Relaxed point defects in Sn3WO6 (C2/c)

Each is one defect in a periodic cell, named by the atoms that it adds and removes. Nearby atoms may have rearranged, and its site needn't be the most stable one. Unless it was free, the lattice is the bulk crystal's, which may come from another functional.

One interstitial P atom (O72PSn36W12, charge -3), loosely relaxed in r2SCAN+rVV10:
121
Lattice="12.6835 0 0.1274 6.3418 12.0602 0.0637 -5.1439 0 12.6897" pbc="T T T"
O 8.673 0.979 0.477
O 14.952 4.751 0.531
O 13.157 6.901 0.544
O 8.722 8.924 0.468
O 6.918 10.979 0.507
O 6.746 2.942 0.596
O 2.418 1.235 0.788
O 8.83 5.207 0.808
O 15.171 9.202 0.935
O 12.665 3.149 0.984
O 6.627 7.338 1.07
O 12.94 11.353 1.068
W 6.957 1.113 1.204
W 7.023 9.201 1.199
W 13.365 5.069 1.447
Sn 0.363 1.095 1.466
Sn 3.688 2.919 1.491
Sn 10.077 6.906 1.526
O 4.997 1.236 1.596
Sn 6.804 5.068 1.565
O 5.083 9.371 1.587
Sn 10.197 3.496 1.653
O 11.421 5.245 1.694
Sn 3.916 7.573 1.727
Sn 13.139 8.802 1.675
Sn 16.333 10.916 1.664
Sn 10.054 11.627 1.765
O 1.192 4.089 2.819
O 7.443 1.322 2.89
O 7.508 9.456 2.873
P 14.196 6.746 3.005
O 2.683 1.174 3.571
O 8.934 5.246 3.63
O 15.455 9.472 3.732
Sn 3.063 5.311 4.435
Sn 0.009 3.459 4.678
Sn 6.364 7.527 4.807
O 5.127 1.108 4.872
O 11.387 5.147 4.854
Sn 9.715 9.005 4.932
O 5.127 9.226 4.901
Sn 12.77 11.518 4.852
Sn 9.688 0.994 4.99
Sn 6.356 2.831 4.955
Sn 6.441 10.906 4.983
Sn 12.488 6.989 5.055
W 3.173 0.989 5.258
W 9.451 5.03 5.294
W 3.18 9.098 5.28
O 3.669 7.2 5.414
O 9.841 3.169 5.499
O 9.971 11.165 5.452
O 1.228 5.132 5.588
O 7.662 1.13 5.701
O 7.679 9.192 5.697
O 3.3 2.742 5.877
O 9.609 6.812 5.944
O 1.502 0.646 5.997
O 7.745 4.796 6.027
O 14.153 8.692 6.023
O 15.939 10.878 6.068
O -0.451 3.259 6.839
O 5.969 7.254 6.846
O 12.316 11.078 6.861
O 10.417 1.146 7.036
O 10.387 9.11 7.01
O 6.017 2.86 7.181
O 4.21 5.131 7.155
O 6.053 10.881 7.23
O 3.921 0.705 7.409
O 12.378 6.804 7.359
O 3.809 8.844 7.387
O 10.113 4.802 7.49
W 10.554 2.94 7.647
W 4.263 6.916 7.567
W 10.619 10.917 7.615
Sn 1.022 5.095 7.738
Sn 7.268 1.188 7.94
Sn 3.975 3.018 7.882
O 2.318 6.808 7.878
Sn 7.337 9.153 7.888
O 8.587 2.825 8.007
Sn 10.329 6.979 8.001
O 8.661 10.824 8.01
Sn 4.022 10.964 7.966
Sn 1.018 0.411 8.085
Sn 7.294 4.501 8.073
Sn 13.695 8.449 8.132
O -1.643 2.727 9.208
O 4.77 6.924 9.264
O 11.143 10.689 9.281
O 6.536 2.772 9.928
O 0.236 6.883 9.933
O 6.585 10.988 9.976
Sn 4.068 8.584 11.111
Sn 3.994 0.577 11.153
Sn -2.366 1.183 11.245
Sn 0.949 3.033 11.232
Sn 10.271 4.503 11.173
O 2.712 6.972 11.218
O 8.991 2.836 11.26
Sn 3.957 5.245 11.28
Sn 7.338 7.02 11.261
O 9.057 10.967 11.31
Sn 13.626 11.125 11.34
Sn 10.324 9.273 11.412
W 7.033 3.002 11.626
W 0.761 7.062 11.602
O 1.182 0.906 11.725
W 7.103 11.046 11.677
O 7.46 4.83 11.754
O 1.124 8.92 11.755
O -1.099 2.905 11.934
O 5.286 6.926 12.007
O 7.258 9.246 12.117
O 11.605 10.971 12.091
O 7.165 1.156 12.193
O 0.979 5.266 12.199
O 5.278 3.254 12.264
O -0.932 7.232 12.363
O 5.42 11.33 12.414

One interstitial P atom (O72PSn36W12, charge -1), loosely relaxed in r2SCAN+rVV10:
121
Lattice="12.6835 0 0.1274 6.3418 12.0602 0.0637 -5.1439 0 12.6897" pbc="T T T"
O 14.803 4.917 0.353
O 8.497 8.914 0.478
O 8.546 0.77 0.557
O 12.919 6.883 0.628
O 6.597 10.886 0.616
O 2.294 1.158 0.83
O 6.7 2.826 0.754
O 8.645 5.124 0.837
O 14.971 9.161 0.937
O 12.805 3.209 1.059
O 6.474 7.218 1.085
W 13.16 5.073 1.205
W 6.808 9.09 1.235
O 12.767 11.213 1.167
W 6.841 1.011 1.301
Sn 3.631 2.858 1.375
Sn 0.277 1.025 1.493
Sn 6.633 5.037 1.63
O 11.213 5.149 1.622
Sn 9.914 6.822 1.572
Sn 12.929 9.033 1.637
O 4.86 9.163 1.598
Sn 16.27 10.876 1.639
O 4.908 1.147 1.673
Sn 9.899 3.49 1.73
Sn 3.524 7.533 1.716
Sn 9.887 11.599 1.752
O 13.72 5.266 2.862
O 7.318 9.322 2.903
O 7.38 1.138 2.977
O 2.783 1.221 3.598
O 9.087 5.198 3.572
O 15.441 9.253 3.755
Sn 0.206 3.545 4.579
O 11.557 5.18 4.827
Sn 6.514 7.551 4.825
O 5.256 1.152 4.921
Sn 6.565 2.807 4.938
Sn 3.565 5.024 4.872
Sn 9.819 9.108 4.916
O 5.221 9.22 4.943
Sn 12.894 11.544 4.912
Sn 9.878 1.001 5.018
Sn 12.874 6.859 5.016
Sn 6.511 10.904 4.991
W 3.295 1.056 5.269
W 9.612 5.114 5.267
W 3.269 9.074 5.304
O 3.698 7.206 5.411
O 9.998 3.228 5.543
O 1.483 5.137 5.484
O 10.046 11.258 5.494
O 7.837 1.14 5.706
O 7.795 9.208 5.697
O 9.79 6.931 5.778
O 3.481 2.853 5.869
O 3.408 10.883 5.898
O 1.607 0.825 6.006
O 7.89 4.892 5.971
O 14.268 8.788 6.167
O -0.302 3.239 6.633
O -2.155 1.147 6.915
O 4.224 5.157 6.928
O 6.06 7.19 6.858
O 10.584 9.204 6.953
O 12.426 11.259 6.965
O 6.238 2.888 7.172
O 12.54 6.775 7.232
O 6.173 10.966 7.213
O 10.216 4.977 7.288
O 3.952 8.804 7.446
O 3.974 0.794 7.462
W 10.707 3.07 7.554
W 4.354 6.961 7.588
W 10.721 10.986 7.647
Sn 1.176 4.999 7.735
Sn 7.523 1.224 7.946
Sn 4.2 3.013 7.929
Sn 10.499 7.041 7.9
Sn 7.403 9.248 7.928
Sn 4.142 11.163 7.941
Sn 7.447 4.595 8.002
O 2.411 6.771 7.956
O 8.762 10.862 7.999
Sn 1.175 0.518 8.054
O 8.808 2.942 8.063
Sn 13.785 8.401 8.197
O -1.299 2.247 9.139
O 4.846 6.717 9.264
O 11.171 10.702 9.328
P -1.03 3.895 9.45
O 6.423 2.66 9.946
O 0.07 6.718 9.957
O 6.477 10.867 9.983
Sn 9.592 4.955 10.911
Sn 3.789 8.542 11.148
Sn 3.768 0.507 11.191
Sn -2.495 1.256 11.185
O 8.882 2.969 11.185
O 2.533 6.842 11.219
Sn 0.906 3.009 11.344
Sn 3.852 5.193 11.289
Sn 7.069 7.104 11.271
O 8.907 10.83 11.308
Sn 10.23 9.211 11.363
Sn 13.483 11.022 11.361
W 6.921 2.924 11.616
W 0.58 6.939 11.627
W 6.944 11.022 11.679
O 1.136 0.782 11.794
O 7.201 4.821 11.758
O 0.972 8.806 11.751
O -1.063 2.602 12.026
O 5.068 6.919 12.05
O 11.466 10.903 12.118
O 7.194 1.151 12.231
O 0.779 5.141 12.267
O 7.048 9.214 12.289
O 5.24 3.09 12.382
O -1.088 7.162 12.384
O 5.266 11.331 12.384

One interstitial P atom (O72PSn36W12, charge +1), loosely relaxed in r2SCAN+rVV10:
121
Lattice="12.6835 0 0.1274 6.3418 12.0602 0.0637 -5.1439 0 12.6897" pbc="T T T"
O 8.525 1.092 0.488
O 15 4.943 0.522
O 13.18 6.979 0.609
O 8.626 8.808 0.592
O 6.795 10.92 0.572
O 2.381 1.06 0.764
O 6.521 2.987 0.811
O 15.1 9.342 0.87
O 8.852 4.673 0.982
O 12.905 3.315 1.136
O 6.341 7.33 1.111
O 12.891 11.358 1.163
W 6.862 1.169 1.298
W 13.319 5.2 1.275
W 6.888 9.12 1.251
Sn 0.365 0.948 1.444
Sn 3.519 2.774 1.577
O 11.386 5.342 1.642
Sn 10.375 7.345 1.591
Sn 3.637 7.689 1.627
O 4.943 9.364 1.594
Sn 16.338 11.01 1.602
O 4.904 1.173 1.699
Sn 13.109 9.175 1.66
Sn 10.513 3.38 1.797
Sn 5.842 5.007 1.789
Sn 10.017 11.518 1.768
P 8.37 5.666 2.155
O 13.824 5.452 2.946
O 7.373 9.347 2.929
O 7.395 1.337 2.973
O 8.992 5.042 3.518
O 2.68 1.169 3.565
O 15.417 9.329 3.68
Sn 0.138 3.469 4.685
O 11.467 5.109 4.796
Sn 6.442 7.513 4.806
Sn 9.724 0.905 4.944
O 5.138 1.119 4.886
Sn 6.433 2.772 4.908
Sn 3.376 5.018 4.865
O 5.154 9.164 4.888
Sn 12.756 11.496 4.864
Sn 12.75 6.81 4.951
Sn 9.722 9.055 4.951
Sn 6.415 10.864 4.976
W 3.177 1.002 5.249
W 3.191 9.056 5.23
O 9.916 3.116 5.428
W 9.559 4.972 5.37
O 3.578 7.193 5.354
O 9.954 11.192 5.458
O 1.34 5.141 5.591
O 7.707 1.097 5.687
O 7.704 9.152 5.701
O 3.33 2.8 5.844
O 9.702 6.799 5.84
O 3.373 10.852 5.876
O 1.505 0.736 5.989
O 7.828 4.798 5.957
O 14.182 8.83 6.073
O -0.404 3.149 6.689
O 5.947 7.138 6.814
O 4.068 5.134 6.931
O 12.312 11.172 6.896
O 10.438 1.093 7.031
O 10.44 9.146 7.008
O 6.08 2.853 7.164
O 12.403 6.867 7.24
O 6.08 10.882 7.223
O 10.203 4.787 7.291
O 3.887 0.758 7.413
O 3.879 8.792 7.401
W 10.613 2.872 7.587
W 4.256 6.928 7.567
W 10.615 10.967 7.636
Sn 0.987 5.177 7.831
Sn 7.353 1.156 7.884
Sn 4.039 2.991 7.883
O 2.302 6.833 7.895
Sn 10.384 7.037 7.919
Sn 7.344 9.185 7.91
Sn 4.047 10.962 7.94
O 8.673 2.843 7.956
O 8.669 10.838 8
Sn 1.031 0.448 8.063
Sn 7.323 4.48 8.054
Sn 13.693 8.509 8.115
O -1.535 2.765 9.125
O 4.75 6.716 9.238
O 11.133 10.765 9.303
O 6.595 2.873 9.931
O 0.26 6.79 9.931
O 6.558 10.927 10.001
Sn 3.981 0.68 11.183
Sn -2.362 1.176 11.247
Sn 10.393 4.56 11.217
Sn 3.817 8.478 11.204
O 9.061 2.912 11.278
Sn 7.249 7.108 11.294
Sn 10.248 9.367 11.321
O 9.002 11.09 11.316
Sn 13.614 11.094 11.341
Sn 0.902 3.104 11.381
O 2.634 6.733 11.443
Sn 4.041 5.121 11.454
W 7.144 3.033 11.599
W 0.666 7.021 11.63
O 1.215 8.863 11.722
W 7.054 11.111 11.684
O 1.019 0.931 11.833
O 7.459 4.894 11.772
O -1.139 2.883 12
O 5.228 6.94 12.123
O 11.579 11.047 12.081
O 7.326 1.205 12.198
O 0.607 5.244 12.339
O -1.035 7.429 12.254
O 7.286 9.314 12.26
O 5.465 3.147 12.402
O 5.353 11.256 12.421

One interstitial P atom (O72PSn36W12, charge +3), loosely relaxed in r2SCAN+rVV10:
121
Lattice="12.6835 0 0.1274 6.3418 12.0602 0.0637 -5.1439 0 12.6897" pbc="T T T"
O 8.524 0.745 0.486
O 12.956 6.905 0.547
O 8.5 8.869 0.471
O 6.692 2.822 0.634
O 15.033 5.035 0.563
O 6.624 10.905 0.636
O 2.298 1.058 0.789
O 8.587 5.172 0.817
W 13.313 5.08 0.947
O 14.953 9.186 0.94
O 12.985 3.241 1.08
O 6.465 7.223 1.082
O 12.729 11.222 1.112
W 6.836 1.016 1.228
W 6.752 9.104 1.241
Sn 9.603 7.105 1.443
Sn 0.293 0.956 1.542
Sn 3.553 2.744 1.542
O 4.888 1.141 1.585
Sn 6.547 5.017 1.581
Sn 12.904 9.031 1.608
O 4.855 9.197 1.63
Sn 16.223 10.915 1.61
Sn 3.509 7.554 1.722
Sn 9.989 11.48 1.714
Sn 9.722 3.543 1.753
O 11.224 5.141 1.887
O 7.344 1.179 2.903
O 13.357 5.517 2.854
O 7.343 9.268 2.889
P 11.795 5.924 3.215
O 2.809 1.226 3.543
O 8.997 5.249 3.671
O 15.403 9.28 3.8
O 11.551 4.955 4.462
Sn 0.486 3.464 4.794
Sn 6.569 7.529 4.794
O 5.243 1.163 4.879
Sn 9.872 9.043 4.908
O 5.23 9.198 4.893
Sn 12.857 11.525 4.881
Sn 9.84 0.997 4.971
Sn 6.547 2.794 4.952
Sn 3.522 5.048 4.966
Sn 6.583 10.898 4.975
W 3.299 1.033 5.227
W 3.358 9.131 5.301
W 9.476 5.074 5.362
Sn 13.198 7.258 5.352
O 9.861 3.233 5.51
O 3.594 7.242 5.472
O 10.045 11.246 5.451
O 7.817 1.11 5.676
O 1.477 5.218 5.714
O 7.829 9.153 5.668
O 9.964 6.857 5.815
O 1.586 0.803 5.939
O 3.439 2.841 5.852
O 3.449 10.919 5.903
O 7.844 5.056 6.131
O 14.276 8.885 6.254
O -0.332 3.171 6.674
O 6.023 7.252 6.832
O 12.406 11.292 6.944
O 10.473 1.198 7.048
O 4.209 5.192 6.994
O 10.585 9.201 6.973
O 6.175 2.849 7.2
O 6.196 10.92 7.166
O 10.39 4.888 7.33
O 3.931 0.789 7.408
O 12.562 7.006 7.381
O 3.954 8.865 7.469
W 10.669 3.002 7.579
W 4.368 6.986 7.606
W 10.707 10.985 7.634
Sn 7.51 1.167 7.89
Sn 4.126 2.946 7.924
Sn 10.485 7.078 7.934
Sn 7.455 9.206 7.902
Sn 1.156 0.503 7.995
O 8.739 2.959 8.008
Sn 1.085 5.244 7.965
O 2.422 6.869 8.042
O 8.756 10.868 7.976
Sn 4.202 11.057 7.977
Sn 7.307 4.501 8.166
Sn 1.243 8.604 8.219
O -1.51 2.933 9.155
O 4.878 6.784 9.28
O 11.174 10.756 9.316
O 0.07 6.785 9.949
O 6.452 10.825 9.932
O 6.433 2.751 10.019
Sn 10.381 4.365 10.992
Sn 3.839 0.446 11.117
Sn 3.704 8.576 11.092
O 2.516 6.838 11.217
Sn 7.051 7.172 11.224
Sn -2.506 1.072 11.288
O 8.905 2.873 11.252
Sn 0.862 2.958 11.257
Sn 3.865 5.213 11.273
O 8.885 10.845 11.265
Sn 13.467 10.992 11.349
Sn 10.18 9.153 11.391
W 0.572 6.963 11.627
W 6.948 11.014 11.608
O 1.043 0.799 11.726
W 6.981 2.895 11.678
O 1.027 8.847 11.761
O -1.201 2.787 11.934
O 7.385 4.865 11.865
O 5.061 6.952 12.02
O 11.451 10.867 12.1
O 0.694 5.174 12.232
O 7.04 9.213 12.235
O 7.115 1.145 12.289
O 5.242 11.298 12.324
O -1.082 7.291 12.378
O 5.365 3.291 12.483

One interstitial P atom (O72PSn36W12, charge +5), loosely relaxed in r2SCAN+rVV10:
121
Lattice="12.6835 0 0.1274 6.3418 12.0602 0.0637 -5.1439 0 12.6897" pbc="T T T"
O 8.648 0.641 0.513
O 14.942 4.617 0.488
O 7.001 10.764 0.531
O 6.925 2.829 0.587
O 8.612 8.309 0.643
O 2.482 1.152 0.747
O 13.187 6.829 0.696
O 8.808 5.767 0.895
O 15.115 9.292 0.917
O 12.793 3.086 1.116
O 6.339 7.16 1.136
O 12.805 11.249 1.135
W 6.951 1.057 1.235
W 13.337 5.06 1.254
W 6.81 9.05 1.267
Sn 0.525 0.854 1.499
Sn 3.705 2.878 1.478
O 5.033 1.214 1.593
O 4.993 9.265 1.648
Sn 16.314 11.067 1.58
Sn 6.796 5.039 1.666
Sn 13.054 9.142 1.66
O 11.404 5.042 1.809
Sn 3.567 7.651 1.773
Sn 10.152 11.552 1.757
Sn 10.568 3.124 1.883
Sn 10.54 6.63 2.816
O 7.475 1.238 2.9
O 13.888 5.22 2.915
O 7.438 9.306 2.879
O 2.654 1.19 3.48
O 8.945 5.488 3.717
O 15.335 9.247 3.707
O 5.083 1.183 4.835
Sn 12.626 3.72 4.794
Sn 3.276 5.063 4.789
O 11.342 5.456 4.753
Sn 6.486 7.586 4.756
Sn 9.686 1.056 4.927
Sn 6.404 2.827 4.91
O 5.099 9.2 4.872
Sn 12.702 11.547 4.887
Sn 6.379 10.946 4.959
Sn 9.711 9.113 5.073
W 3.123 1.053 5.171
Sn 12.835 7.084 5.171
W 3.184 9.141 5.254
O 3.525 7.234 5.436
O 9.847 3.325 5.46
W 9.382 5.158 5.46
O 9.913 11.271 5.492
O 1.277 5.264 5.602
O 7.672 1.148 5.684
O 7.664 9.257 5.695
O 3.253 2.876 5.76
O 1.432 0.8 5.889
O 16.01 10.941 5.948
O 7.681 4.915 6.048
O 9.542 6.966 6.068
O 14.17 8.875 6.161
O -0.488 3.345 6.7
O 5.936 7.164 6.761
O 4.029 5.16 6.907
O 12.242 11.366 6.948
O 10.398 1.227 7.011
O 6.024 2.868 7.171
O 10.432 9.289 7.151
O 6.033 10.993 7.173
O 12.387 6.966 7.314
O 3.742 0.892 7.357
O 10.131 4.919 7.417
W 4.243 6.967 7.413
O 3.882 8.863 7.406
W 10.544 3.02 7.603
Sn 3.988 3.018 7.74
W 10.544 11.11 7.671
Sn 7.342 1.161 7.863
Sn 1.002 5.216 7.872
Sn 7.293 9.302 7.921
Sn 4.017 11.147 7.867
Sn 0.974 0.587 7.959
O 8.604 2.926 7.983
O 2.307 6.896 7.964
O 8.603 10.959 8.008
Sn 7.225 4.518 8.111
Sn 10.346 7.099 8.069
Sn 13.683 8.545 8.203
O -1.59 2.906 9.147
O 4.756 6.912 9.173
O 11.045 11.118 9.376
O 0.327 6.724 10.013
O 6.509 10.797 9.978
O 6.303 2.908 10.136
Sn 3.927 8.46 10.278
Sn 4.188 3.596 10.821
Sn 3.937 0.445 11.113
O 8.997 2.854 11.149
Sn 10.433 4.456 11.097
O 9.008 10.9 11.241
Sn -2.292 1.056 11.265
Sn 0.974 2.993 11.264
Sn 13.664 10.977 11.313
O 2.811 6.829 11.433
Sn 7.275 7.018 11.354
Sn 10.302 9.24 11.39
W 7.047 10.999 11.641
O 1.143 0.8 11.733
W 7.213 2.903 11.708
W 0.562 6.917 11.744
O 1.071 8.747 11.845
O -1.061 2.835 11.92
O 7.368 4.789 11.925
O 5.157 7.136 11.998
O 11.616 10.984 12.07
O 7.358 1.078 12.203
O 7.277 9.207 12.239
O 0.866 5.132 12.298
O -1.13 7.131 12.34
O 5.349 11.282 12.357
O 5.362 2.997 12.501
P 3.778 6.956 12.652

One interstitial P atom (O72PSn36W12, charge -2, atomic moments summing to 0.7 μB), loosely relaxed in r2SCAN+rVV10:
121
Lattice="12.6835 0 0.1274 6.3418 12.0602 0.0637 -5.1439 0 12.6897" pbc="T T T"
O 8.664 0.97 0.47
O 8.686 8.895 0.468
O 6.863 10.955 0.536
O 6.743 2.933 0.597
O 14.952 4.783 0.552
O 13.155 6.905 0.56
O 2.416 1.222 0.792
O 8.817 5.207 0.818
O 15.144 9.222 0.909
O 12.682 3.16 1.019
O 6.569 7.316 1.061
O 12.941 11.341 1.069
W 6.953 1.107 1.205
W 6.998 9.172 1.197
W 13.354 5.06 1.43
Sn 0.371 1.09 1.49
Sn 3.69 2.905 1.501
Sn 10.07 6.913 1.532
O 4.994 1.223 1.596
Sn 6.783 5.064 1.561
Sn 3.819 7.619 1.634
Sn 13.088 8.855 1.634
O 5.034 9.334 1.588
Sn 16.334 10.938 1.644
Sn 10.165 3.515 1.68
O 11.42 5.254 1.72
Sn 10.051 11.615 1.766
O 1.212 4.133 2.83
O 7.441 1.316 2.889
O 7.481 9.409 2.873
P 14.208 6.819 3.027
O 2.678 1.176 3.568
O 8.96 5.25 3.634
O 15.466 9.501 3.734
Sn 3.088 5.304 4.435
Sn 0.011 3.425 4.678
Sn 6.368 7.527 4.811
Sn 12.77 11.514 4.845
O 5.127 1.106 4.864
Sn 6.359 2.823 4.949
O 11.412 5.128 4.873
O 5.132 9.229 4.912
Sn 9.692 0.983 4.994
Sn 9.739 9.01 4.95
Sn 6.46 10.902 4.98
Sn 12.587 6.876 5.113
W 3.173 0.995 5.253
W 9.457 5.03 5.304
W 3.189 9.103 5.273
O 3.679 7.203 5.409
O 9.852 3.171 5.492
O 9.965 11.169 5.456
O 1.246 5.141 5.599
O 7.665 1.125 5.697
O 7.704 9.177 5.684
O 3.306 2.751 5.865
O 9.65 6.82 5.937
O 1.501 0.658 5.994
O 7.759 4.816 6.031
O 14.145 8.671 5.998
O 15.931 10.874 6.078
O -0.436 3.246 6.832
O 5.972 7.271 6.853
O 12.319 11.093 6.86
O 10.418 1.146 7.04
O 10.408 9.116 7.016
O 4.221 5.135 7.139
O 6.026 2.86 7.184
O 6.064 10.867 7.221
O 12.386 6.817 7.308
O 3.921 0.717 7.405
O 3.784 8.839 7.391
O 10.131 4.804 7.484
W 10.564 2.942 7.646
W 4.269 6.916 7.563
W 10.624 10.932 7.617
Sn 1.031 5.089 7.774
Sn 7.283 1.184 7.927
Sn 3.982 3.02 7.873
O 2.318 6.797 7.875
Sn 7.354 9.15 7.89
O 8.596 2.829 8
Sn 10.336 6.987 7.998
O 8.669 10.827 8.006
Sn 4.035 10.963 7.971
Sn 1.018 0.411 8.079
Sn 7.296 4.497 8.083
Sn 13.738 8.47 8.113
O -1.638 2.747 9.21
O 4.763 6.923 9.265
O 11.148 10.711 9.286
O 0.244 6.856 9.905
O 6.546 2.811 9.95
O 6.574 10.964 9.97
Sn 3.997 0.593 11.143
Sn 4.057 8.567 11.104
Sn 0.941 3.033 11.233
Sn 10.285 4.511 11.175
O 2.701 6.956 11.219
Sn -2.373 1.19 11.25
O 8.994 2.854 11.283
Sn 3.961 5.234 11.29
Sn 7.336 7.01 11.271
O 9.048 10.989 11.284
Sn 13.622 11.116 11.346
Sn 10.307 9.3 11.359
W 0.751 7.046 11.58
O 1.155 0.899 11.727
W 7.036 3.001 11.651
O 1.104 8.905 11.744
W 7.095 11.052 11.666
O 7.469 4.837 11.827
O -1.103 2.911 11.943
O 5.281 6.924 12.013
O 7.286 9.248 12.126
O 11.598 10.98 12.077
O 7.175 1.166 12.213
O 0.957 5.253 12.19
O 5.288 3.261 12.296
O -0.961 7.221 12.313
O 5.413 11.301 12.415

One interstitial P atom (O72PSn36W12, atomic moments summing to 0.9 μB), loosely relaxed in r2SCAN+rVV10:
121
Lattice="12.6835 0 0.1274 6.3418 12.0602 0.0637 -5.1439 0 12.6897" pbc="T T T"
O 8.52 1.081 0.478
O 14.993 4.93 0.515
O 13.187 6.97 0.598
O 8.615 8.786 0.6
O 6.801 10.913 0.575
O 2.382 1.07 0.753
O 6.513 2.983 0.802
O 15.092 9.349 0.868
O 8.853 4.645 0.951
O 12.917 3.305 1.127
O 6.325 7.327 1.105
O 12.879 11.355 1.159
W 6.854 1.172 1.288
W 13.311 5.19 1.272
W 6.876 9.118 1.251
Sn 0.371 0.964 1.447
Sn 3.523 2.791 1.571
O 11.382 5.328 1.632
Sn 10.319 7.335 1.597
Sn 3.613 7.698 1.626
O 4.935 9.366 1.588
Sn 16.329 11.018 1.6
O 4.897 1.176 1.691
Sn 13.09 9.169 1.66
Sn 10.492 3.373 1.823
Sn 5.844 5.053 1.799
Sn 10.004 11.528 1.768
P 8.385 5.604 2.158
O 13.817 5.435 2.942
O 7.354 9.332 2.929
O 7.392 1.337 2.962
O 8.961 4.881 3.452
O 2.686 1.168 3.563
O 15.432 9.336 3.687
Sn 0.086 3.468 4.694
O 11.457 5.132 4.808
Sn 6.458 7.503 4.818
Sn 9.74 0.966 4.919
O 5.14 1.146 4.884
Sn 6.441 2.808 4.905
Sn 3.362 5.015 4.866
O 5.167 9.156 4.899
Sn 12.769 11.535 4.86
Sn 12.742 6.818 4.961
Sn 9.749 8.979 4.966
Sn 6.433 10.851 4.975
W 3.182 1.005 5.249
W 3.198 9.059 5.241
O 10 3.042 5.444
W 9.566 4.985 5.41
O 3.585 7.189 5.364
O 9.962 11.216 5.478
O 1.333 5.144 5.594
O 7.713 1.133 5.678
O 7.717 9.142 5.708
O 3.327 2.811 5.847
O 9.714 6.909 5.869
O 3.377 10.834 5.899
O 1.503 0.753 5.988
O 7.827 4.775 5.958
O 14.187 8.819 6.076
O -0.375 3.167 6.722
O 5.957 7.124 6.822
O -2.223 1.071 6.926
O 4.071 5.13 6.926
O 12.324 11.22 6.898
O 10.478 9.179 7.016
O 6.082 2.863 7.166
O 12.407 6.864 7.246
O 6.093 10.883 7.224
O 10.207 4.805 7.313
O 3.878 0.783 7.417
O 3.89 8.782 7.409
W 10.618 2.864 7.566
W 4.259 6.924 7.568
W 10.627 10.99 7.63
Sn 0.984 5.166 7.825
Sn 7.362 1.166 7.876
Sn 4.042 3.003 7.882
O 2.307 6.827 7.9
Sn 10.368 7.054 7.921
Sn 7.359 9.191 7.913
Sn 4.057 10.973 7.942
O 8.677 2.848 7.956
Sn 7.337 4.489 8.049
O 8.678 10.847 8.002
Sn 1.041 0.458 8.054
Sn 13.687 8.495 8.115
O -1.551 2.786 9.121
O 4.75 6.708 9.241
O 11.137 10.798 9.305
O 6.586 2.845 9.936
O 0.258 6.791 9.935
O 6.555 10.921 10.001
Sn 3.974 0.676 11.172
Sn -2.359 1.189 11.231
Sn 10.378 4.559 11.203
Sn 3.806 8.469 11.207
O 9.057 2.906 11.268
Sn 7.241 7.108 11.291
Sn 10.248 9.371 11.316
O 9 11.09 11.312
Sn 13.618 11.106 11.342
Sn 0.897 3.113 11.379
Sn 4.039 5.117 11.445
O 2.626 6.725 11.438
W 7.133 3.026 11.603
W 0.659 7.02 11.632
O 1.219 8.858 11.724
W 7.048 11.109 11.684
O 1.005 0.929 11.823
O 7.45 4.886 11.759
O -1.141 2.89 11.992
O 5.221 6.932 12.121
O 11.582 11.053 12.075
O 7.329 1.193 12.201
O 0.605 5.246 12.336
O -1.038 7.431 12.253
O 7.286 9.31 12.258
O 5.464 3.126 12.408
O 5.348 11.243 12.419
